Relaxed surfaces of MgNbO3 (R-3)

Miller indices refer to the conventional cell with roughly a = 5.2 Å, c = 14.2 Å. A slab's termination, or an adsorbate's site, needn't be the most stable one. Unless it was free, the lattice is the bulk crystal's, which may come from another functional.

A (0001) slab (12 Mg, 12 Nb and 36 O atoms), relaxed in r2SCAN:
60
Lattice="5.108 0 0 0.1227 8.9416 0 0 0 28.7242" pbc="T T F"
Mg 4.874 3.358 7.884
Mg 2.382 7.829 7.884
O 3.962 1.765 8.242
O 1.469 6.235 8.242
O 1.351 0.479 8.253
O 3.966 4.95 8.253
O 1.562 3.434 8.439
O 4.178 7.905 8.439
Nb 2.255 1.82 9.357
Nb 4.871 6.291 9.357
Nb 4.813 0.515 9.634
Nb 2.32 4.986 9.634
O 3.042 3.344 10.622
O 0.55 7.815 10.622
O 0.616 1.945 10.729
O 3.232 6.416 10.729
O 3.02 0.592 10.779
O 0.528 5.063 10.779
Mg 4.773 3.458 11.671
Mg 2.28 7.929 11.671
Mg 2.206 1.974 12.235
Mg 4.821 6.444 12.235
O 1.352 0.362 13.103
O 1.246 3.486 13.15
O 3.967 4.833 13.104
O 3.861 7.957 13.15
O 3.965 2.121 13.239
O 1.472 6.592 13.239
Nb 4.658 0.466 14.125
Nb 2.166 4.937 14.125
Nb 4.731 3.635 14.599
Nb 2.238 8.106 14.599
O 0.316 1.98 15.485
O 2.932 6.45 15.485
O 3.036 0.615 15.575
O 2.929 3.739 15.621
O 0.543 5.086 15.575
O 0.437 8.21 15.621
Mg 2.076 2.127 16.489
Mg 4.691 6.598 16.489
Mg 4.617 0.643 17.053
Mg 2.124 5.114 17.053
O 1.261 3.509 17.945
O 3.877 7.98 17.946
O 3.665 2.156 17.995
O 1.172 6.627 17.995
O 1.239 0.757 18.102
O 3.855 5.228 18.102
Nb 4.576 3.586 19.09
Nb 2.084 8.057 19.09
Nb 2.026 2.281 19.367
Nb 4.642 6.752 19.367
O 2.719 0.667 20.285
O 0.227 5.138 20.285
O 0.319 2.337 20.482
O 2.931 3.622 20.471
O 2.935 6.807 20.482
O 0.438 8.093 20.471
Mg 4.515 0.743 20.84
Mg 2.022 5.214 20.84

A (10-14) slab (8 Mg, 8 Nb and 24 O atoms), relaxed in r2SCAN:
40
Lattice="5.108 0 0 0.2057 7.5513 0 0 0 26.2534" pbc="T T F"
O 4.3 4.786 7.606
O 3.114 2.256 8.221
O 1.969 6.113 8.168
Mg 2.613 0.295 8.627
Nb 2.595 4.138 8.631
Nb 0.262 5.422 8.934
Mg 4.874 1.865 9.152
O 4.638 7.39 9.244
O 0.83 3.505 9.542
O 1.505 0.881 10.167
O 3.499 4.622 10.204
O 4.208 1.808 11.131
O 0.801 5.745 11.059
Nb 0.054 0.055 11.346
Mg 5.098 3.702 11.419
Mg 2.592 5.252 11.93
Nb 2.297 1.31 11.989
O 1.774 3.156 12.263
O 3.437 7.104 12.261
O 4.137 4.36 13.041
O 0.844 0.462 13.213
O 3.207 1.666 13.991
O 1.749 5.269 13.993
Nb 2.684 3.512 14.266
Mg 2.594 7.121 14.325
Mg 4.99 1.119 14.835
Nb 4.927 4.767 14.908
O 0.772 3.014 15.123
O 4.385 6.628 15.195
O 1.481 0.2 16.051
O 3.476 3.94 16.087
O 4.15 1.316 16.713
O 0.548 4.983 17.011
Mg 0.106 2.957 17.103
Nb 4.924 6.951 17.32
Nb 2.385 0.683 17.624
Mg 2.367 4.526 17.628
O 1.866 2.566 18.034
O 3.217 6.26 18.085
O 0.68 0.035 18.649

A (11-20) slab (12 Mg, 12 Nb and 36 O atoms, net moment 2 μB), relaxed in r2SCAN:
60
Lattice="5.7655 0 0 0.8965 7.5007 0 0 0 29.4372" pbc="T T F"
O 0.277 1.781 7.464
O 4.244 4.537 7.648
O 2.777 6.785 7.71
Mg 4.463 2.645 8.35
Nb 1.623 1.027 8.384
Mg 2.304 4.809 8.399
Nb 4.692 6.115 8.591
O 3.802 0.622 8.919
O 2.424 2.892 8.98
O 0.718 5.52 9.283
O 3.4 5.548 10.032
O 0.856 0.652 10.131
O 5.294 2.994 10.139
Mg 4.655 1.048 10.838
Nb 5.147 4.877 10.832
Nb 1.488 2.509 10.913
Mg 1.847 6.293 10.969
O 1.317 4.332 11.681
O 5.662 6.702 11.661
O 3.076 1.761 11.82
O 5.933 1.788 12.499
O 4.14 4.388 12.658
O 2.785 6.727 12.704
Nb 1.75 1.075 13.422
Mg 4.316 2.53 13.454
Mg 2.214 4.708 13.451
Nb 4.753 6.146 13.455
O 3.699 0.513 14.189
O 2.353 2.863 14.258
O 6.358 5.461 14.382
O 3.451 5.462 15.056
O 0.794 0.56 15.179
O 5.213 2.909 15.249
Mg 4.597 0.892 15.983
Nb 1.397 2.347 16.015
Nb 5.057 4.776 15.982
Mg 1.83 6.215 15.986
O 1.259 4.196 16.733
O 5.669 6.535 16.779
O 2.98 1.635 16.938
O 5.836 1.661 17.617
O 4.147 4.221 17.776
O 2.727 6.591 17.756
Nb 1.659 0.913 18.524
Mg 2.197 4.63 18.469
Mg 4.258 2.375 18.599
Nb 4.662 6.045 18.606
O 3.619 0.428 19.298
O 2.291 2.77 19.307
O 0.643 5.374 19.406
O 3.326 5.403 20.154
O 0.723 0.53 20.457
O 5.11 2.801 20.518
Nb 5.117 4.807 20.847
Mg 1.739 6.114 21.038
Mg 4.45 0.777 21.087
Nb 1.524 2.395 21.053
O 1.267 4.138 21.727
O 5.565 6.386 21.789
O 2.871 1.641 21.973

A (10-17) slab (24 Mg, 24 Nb and 72 O atoms), relaxed in r2SCAN:
120
Lattice="10.3592 0 0 -2.4895 11.5372 0 0 0 26.6133" pbc="T T F"
O -0.935 6.675 7.536
O 4.245 6.675 7.536
O 1.863 8.039 7.652
O 7.043 8.039 7.652
Mg 2.68 9.681 8.108
Mg 7.86 9.681 8.108
O -0.63 9.604 8.525
O 4.55 9.604 8.525
Nb 2.543 6.31 8.658
Nb 7.723 6.31 8.658
Nb 0.187 7.611 8.674
Nb 5.366 7.611 8.674
O 3.07 4.362 8.765
O 8.25 4.362 8.765
O 1.747 11.003 9.173
O 6.927 11.003 9.173
O 1.733 0.884 9.608
O 6.912 0.884 9.608
O 0.772 5.86 9.628
O 5.951 5.86 9.628
Mg 2.561 2.645 9.679
Mg 7.741 2.645 9.679
Mg -0.334 4.268 9.719
Mg 4.846 4.268 9.719
O 3.436 7.184 10.036
O 8.616 7.184 10.036
Nb -0.143 10.521 10.222
Nb 5.036 10.521 10.222
O 4.416 2.336 10.37
O 9.596 2.336 10.37
O 0.668 8.444 10.509
O 5.847 8.444 10.509
Nb 0.073 0.294 10.564
Nb 5.252 0.294 10.564
O 1.471 3.504 11.125
O 6.65 3.504 11.125
O -1.805 10.029 11.335
O 3.375 10.029 11.335
Mg -0.071 6.645 11.417
Mg 5.108 6.645 11.417
Mg 2.447 8.255 11.487
Mg 7.627 8.255 11.487
O -0.946 4.821 11.558
O 4.234 4.821 11.558
O 0.869 11.239 11.751
O 6.049 11.239 11.751
Nb -0.352 2.947 12.303
Nb 4.827 2.947 12.303
O 1.744 6.316 12.304
O 6.924 6.316 12.304
O 0.459 0.974 12.442
O 5.639 0.974 12.442
Nb 2.537 4.303 12.508
Nb 7.716 4.303 12.508
O -1.128 7.58 12.912
O 4.052 7.58 12.912
Mg 2.317 0.613 13.337
Mg 7.497 0.613 13.337
O 3.114 2.452 13.283
O 8.294 2.452 13.283
O 1.607 8.864 13.33
O 6.786 8.864 13.33
Mg 2.404 10.702 13.276
Mg 7.584 10.702 13.276
O 0.669 3.735 13.701
O 5.849 3.735 13.701
Nb 2.185 7.012 14.105
Nb 7.364 7.012 14.105
O -0.918 10.341 14.172
O 4.262 10.341 14.172
O 2.977 5 14.309
O 8.156 5 14.309
Nb -0.106 8.368 14.31
Nb 5.073 8.368 14.31
O 3.852 0.076 14.863
O 9.031 0.076 14.863
Mg 2.274 3.06 15.126
Mg 7.453 3.06 15.126
O 0.487 6.494 15.055
O 5.667 6.494 15.055
Mg -0.387 4.671 15.197
Mg 4.792 4.671 15.197
O 1.346 1.286 15.279
O 6.526 1.286 15.279
O 3.25 7.811 15.488
O 8.43 7.811 15.488
Nb -0.531 11.021 16.049
Nb 4.649 11.021 16.049
O 4.053 2.872 16.104
O 9.233 2.872 16.104
O 0.305 8.98 16.243
O 5.484 8.98 16.243
Nb 4.864 0.795 16.391
Nb 10.044 0.795 16.391
O 1.285 4.131 16.577
O 6.464 4.131 16.577
Mg -0.125 7.047 16.895
Mg 5.055 7.047 16.895
Mg 2.16 8.671 16.934
Mg 7.339 8.671 16.934
O 3.949 5.456 16.985
O 9.129 5.456 16.985
O -2.191 10.432 17.005
O 2.988 10.432 17.005
O 2.974 0.313 17.44
O 8.154 0.313 17.44
O 1.651 6.954 17.848
O 6.83 6.954 17.848
Nb -0.645 3.704 17.939
Nb 4.534 3.704 17.939
Nb 2.178 5.005 17.955
Nb 7.357 5.005 17.955
O 0.171 1.712 18.089
O 5.351 1.712 18.089
Mg 2.041 1.634 18.506
Mg 7.22 1.634 18.506
O 2.858 3.276 18.961
O 8.037 3.276 18.961
O 0.476 4.64 19.078
O 5.656 4.64 19.078
